Relaxed structures: Fm-3m GeTe(111) on Pnma SrV2O6(100)

6 cells of GeTe(111) on 2 of SrV2O6(100), with [1-21] along [010]; the film is strained by +0.1% and −0.6% in the plane and +0.3% along its normal. The learned potential PET-MAD placed the film on the substrate, for up to three pairs of terminations. DFT then relaxed up to 6 Å on each side of the interface, with the rest of the substrate held and the rest of the film rigid, and the same atoms of each slab alone.

The interface (42 Ge, 96 O, 16 Sr, 42 Te and 32 V atoms), relaxed in r2SCAN+rVV10:
228
Lattice="7.2916 0 0 0 12.5364 0 0 0 61.44" pbc="T T F"
O 2.731 7.79 6.865
O 6.376 7.79 6.865
V 2.733 8.053 8.414
V 6.379 8.053 8.414
O 2.732 9.717 8.708
O 6.378 9.717 8.708
O 0.909 7.604 8.84
O 4.555 7.604 8.84
O 2.734 0.281 9.479
O 6.38 0.281 9.479
Sr 0.91 11.001 9.803
Sr 4.555 11.001 9.803
O 2.733 7.029 10.293
O 6.379 7.029 10.293
O 2.738 2.771 10.502
O 6.384 2.771 10.502
V 0.913 7.399 10.755
V 4.559 7.399 10.755
V 2.734 1.184 10.87
V 6.38 1.184 10.87
O 0.915 8.892 11.349
O 4.561 8.892 11.349
O 0.911 0.877 11.393
O 4.557 0.877 11.393
O 2.733 11.16 11.639
O 6.379 11.16 11.639
Sr 2.733 4.689 12.113
Sr 6.379 4.689 12.113
O 0.912 6.295 12.074
O 4.558 6.295 12.074
O 2.733 1.16 12.948
O 6.379 1.16 12.948
O 0.911 3.212 13.044
O 4.557 3.212 13.044
V 0.909 1.587 13.307
V 4.555 1.587 13.307
V 2.734 10.917 13.271
V 6.379 10.917 13.271
O 2.735 9.302 13.592
O 6.381 9.302 13.592
O 0.912 11.394 13.599
O 4.557 11.394 13.599
O 2.734 5.989 14.269
O 6.38 5.989 14.269
Sr 0.911 7.787 14.541
Sr 4.557 7.787 14.541
O 0.911 1.328 14.956
O 4.557 1.328 14.956
O 2.734 11.711 15.151
O 6.38 11.711 15.151
O 2.734 3.578 15.37
O 6.38 3.578 15.37
V 0.911 11.422 15.633
V 4.557 11.422 15.633
V 2.734 5.154 15.742
V 6.38 5.154 15.742
O 0.911 9.846 16.005
O 4.557 9.846 16.005
O 0.911 5.443 16.223
O 4.557 5.443 16.223
O 2.734 7.596 16.419
O 6.38 7.596 16.419
Sr 2.734 1.518 16.834
Sr 6.38 1.518 16.834
O 0.911 12.257 17.105
O 4.557 12.257 17.105
O 0.911 3.062 17.839
O 4.557 3.062 17.839
O 2.734 5.152 17.79
O 6.38 5.152 17.79
V 0.911 4.686 18.134
V 4.557 4.686 18.134
V 2.734 7.85 18.072
V 6.38 7.85 18.072
O 0.911 7.384 18.417
O 4.557 7.384 18.417
O 2.734 9.475 18.367
O 6.38 9.475 18.367
O 2.734 0.279 19.101
O 6.38 0.279 19.101
Sr 0.911 11.018 19.372
Sr 4.557 11.018 19.372
O 0.911 4.941 19.787
O 4.557 4.941 19.787
O 2.734 7.093 19.983
O 6.38 7.093 19.983
O 2.734 2.69 20.201
O 6.38 2.69 20.201
V 0.911 7.383 20.464
V 4.557 7.383 20.464
V 2.734 1.114 20.573
V 6.38 1.114 20.573
O 0.911 8.958 20.836
O 4.557 8.958 20.836
O 0.911 0.825 21.055
O 4.557 0.825 21.055
O 2.734 11.209 21.251
O 6.38 11.209 21.251
Sr 2.734 4.75 21.665
Sr 6.38 4.75 21.665
O 0.911 6.547 21.937
O 4.557 6.547 21.937
O 2.734 1.12 22.622
O 6.38 1.129 22.622
O 0.919 3.236 22.618
O 4.549 3.235 22.62
V 0.912 1.618 22.942
V 4.556 1.617 22.944
V 2.735 11.009 22.901
V 6.379 11.005 22.902
O 2.737 9.377 23.185
O 6.377 9.374 23.185
O 0.911 11.432 23.281
O 4.557 11.437 23.281
Sr 0.915 7.948 23.998
Sr 4.554 7.944 24.004
O 2.732 6.308 24.326
O 6.383 6.349 24.324
O 0.911 1.396 24.594
O 4.555 1.396 24.595
O 2.731 3.68 24.946
O 6.382 3.683 24.857
O 2.734 11.694 24.866
O 6.379 11.693 24.86
V 0.909 11.369 25.357
V 4.558 11.371 25.359
V 6.377 5.143 25.534
V 2.735 5.157 25.585
O 0.91 9.783 25.716
O 4.557 9.785 25.717
O 0.921 5.431 26.104
O 4.548 5.425 26.095
Sr 2.728 1.47 26.348
Sr 6.382 1.489 26.344
O 0.904 12.271 26.76
O 4.562 12.272 26.763
O 6.372 4.891 27.43
O 4.546 2.813 27.548
O 0.911 2.829 27.583
O 2.744 4.918 27.593
V 4.562 4.442 27.846
V 0.911 4.468 27.841
O 4.893 4.743 29.495
O 0.597 4.896 29.46
Ge 6.36 5.792 30.239
Ge 5.53 2.115 30.982
Ge 5.53 10.529 31.016
Te 3.135 2.156 32.291
Te 3.136 10.505 32.332
Te 6.779 0.078 32.368
Te 6.704 4.155 32.435
Te 3.076 6.341 32.353
Te 6.756 8.52 32.419
Ge 4.236 4.311 33.846
Ge 4.243 0.069 33.866
Ge 4.285 8.36 33.851
Ge 0.898 6.311 34.105
Ge 0.559 10.348 34.209
Ge 0.669 2.071 34.325
Te 1.938 0.084 35.821
Te 1.872 4.239 35.813
Te 1.883 8.421 35.806
Te 5.562 2.138 35.857
Te 5.505 6.322 35.875
Te 5.549 10.522 35.864
Ge 6.747 0.05 37.499
Ge 3.102 2.139 37.499
Ge 6.747 4.229 37.499
Ge 3.102 6.318 37.499
Ge 6.747 8.408 37.499
Ge 3.102 10.497 37.499
Te 4.317 0.05 39.219
Te 0.671 2.139 39.219
Te 4.317 4.229 39.219
Te 0.671 6.318 39.219
Te 4.317 8.408 39.219
Te 0.671 10.497 39.219
Ge 1.886 0.05 40.94
Ge 5.532 2.139 40.94
Ge 1.886 4.229 40.94
Ge 5.532 6.318 40.94
Ge 1.886 8.408 40.94
Ge 5.532 10.497 40.94
Te 6.747 0.05 42.661
Te 3.102 2.139 42.661
Te 6.747 4.229 42.661
Te 3.102 6.318 42.661
Te 6.747 8.408 42.661
Te 3.102 10.497 42.661
Ge 4.317 0.05 44.382
Ge 0.671 2.139 44.382
Ge 4.317 4.229 44.382
Ge 0.671 6.318 44.382
Ge 4.317 8.408 44.382
Ge 0.671 10.497 44.382
Te 1.886 0.05 46.103
Te 5.532 2.139 46.103
Te 1.886 4.229 46.103
Te 5.532 6.318 46.103
Te 1.886 8.408 46.103
Te 5.532 10.497 46.103
Ge 6.747 0.05 47.824
Ge 3.102 2.139 47.824
Ge 6.747 4.229 47.824
Ge 3.102 6.318 47.824
Ge 6.747 8.408 47.824
Ge 3.102 10.497 47.824
Te 0.624 2.143 49.508
Te 0.624 6.322 49.508
Te 0.624 10.5 49.508
Te 4.309 0.051 49.598
Te 4.309 4.23 49.598
Te 4.309 8.409 49.598
Ge 5.617 2.136 51.066
Ge 5.617 6.315 51.066
Ge 5.617 10.493 51.066
Ge 1.939 0.059 51.572
Ge 1.939 4.238 51.572
Ge 1.939 8.416 51.572
Te 6.734 0.06 53.137
Te 3.051 2.144 53.109
Te 6.734 4.238 53.137
Te 3.051 6.322 53.109
Te 6.734 8.417 53.137
Te 3.051 10.501 53.109
Ge 0.686 2.147 54.511
Ge 0.686 6.326 54.511
Ge 0.686 10.505 54.511

The strained slab of Fm-3m GeTe(111) alone (42 Ge and 42 Te atoms), relaxed in r2SCAN+rVV10:
84
Lattice="7.2916 0 0 0 12.5364 0 0 0 38.4" pbc="T T F"
Ge 5.506 2.134 7.494
Ge 5.506 6.313 7.494
Ge 5.506 10.492 7.494
Te 6.78 0.045 8.827
Te 3.13 2.134 8.816
Te 6.78 4.223 8.827
Te 3.13 6.313 8.817
Te 6.78 8.402 8.827
Te 3.13 10.492 8.817
Ge 4.261 0.045 10.357
Ge 4.261 4.223 10.357
Ge 4.261 8.402 10.357
Ge 0.62 2.134 10.83
Ge 0.62 6.312 10.83
Ge 0.62 10.491 10.83
Te 1.908 0.045 12.29
Te 1.908 4.223 12.29
Te 1.908 8.402 12.29
Te 5.559 2.134 12.35
Te 5.559 6.313 12.35
Te 5.559 10.492 12.35
Ge 6.745 0.044 14.031
Ge 3.1 2.134 14.031
Ge 6.745 4.223 14.031
Ge 3.1 6.312 14.031
Ge 6.745 8.402 14.031
Ge 3.1 10.491 14.031
Te 4.315 0.044 15.752
Te 0.669 2.134 15.752
Te 4.315 4.223 15.752
Te 0.669 6.312 15.752
Te 4.315 8.402 15.752
Te 0.669 10.491 15.752
Ge 1.884 0.044 17.473
Ge 5.53 2.134 17.473
Ge 1.884 4.223 17.473
Ge 5.53 6.312 17.473
Ge 1.884 8.402 17.473
Ge 5.53 10.491 17.473
Te 6.745 0.044 19.194
Te 3.1 2.134 19.194
Te 6.745 4.223 19.194
Te 3.1 6.312 19.194
Te 6.745 8.402 19.194
Te 3.1 10.491 19.194
Ge 4.315 0.044 20.915
Ge 0.669 2.134 20.915
Ge 4.315 4.223 20.915
Ge 0.669 6.312 20.915
Ge 4.315 8.402 20.915
Ge 0.669 10.491 20.915
Te 1.884 0.044 22.636
Te 5.53 2.134 22.636
Te 1.884 4.223 22.636
Te 5.53 6.312 22.636
Te 1.884 8.402 22.636
Te 5.53 10.491 22.636
Ge 6.745 0.044 24.357
Ge 3.1 2.134 24.357
Ge 6.745 4.223 24.357
Ge 3.1 6.312 24.357
Ge 6.745 8.402 24.357
Ge 3.1 10.491 24.357
Te 0.622 2.137 26.04
Te 0.622 6.316 26.04
Te 0.622 10.495 26.04
Te 4.307 0.045 26.131
Te 4.307 4.224 26.131
Te 4.307 8.403 26.131
Ge 5.615 2.13 27.599
Ge 5.615 6.309 27.599
Ge 5.615 10.488 27.599
Ge 1.937 0.053 28.105
Ge 1.937 4.232 28.105
Ge 1.937 8.411 28.105
Te 3.049 2.138 29.642
Te 3.049 6.317 29.642
Te 3.049 10.495 29.642
Te 6.732 0.054 29.669
Te 6.732 4.233 29.669
Te 6.732 8.411 29.669
Ge 0.684 2.141 31.044
Ge 0.684 6.32 31.044
Ge 0.684 10.499 31.044
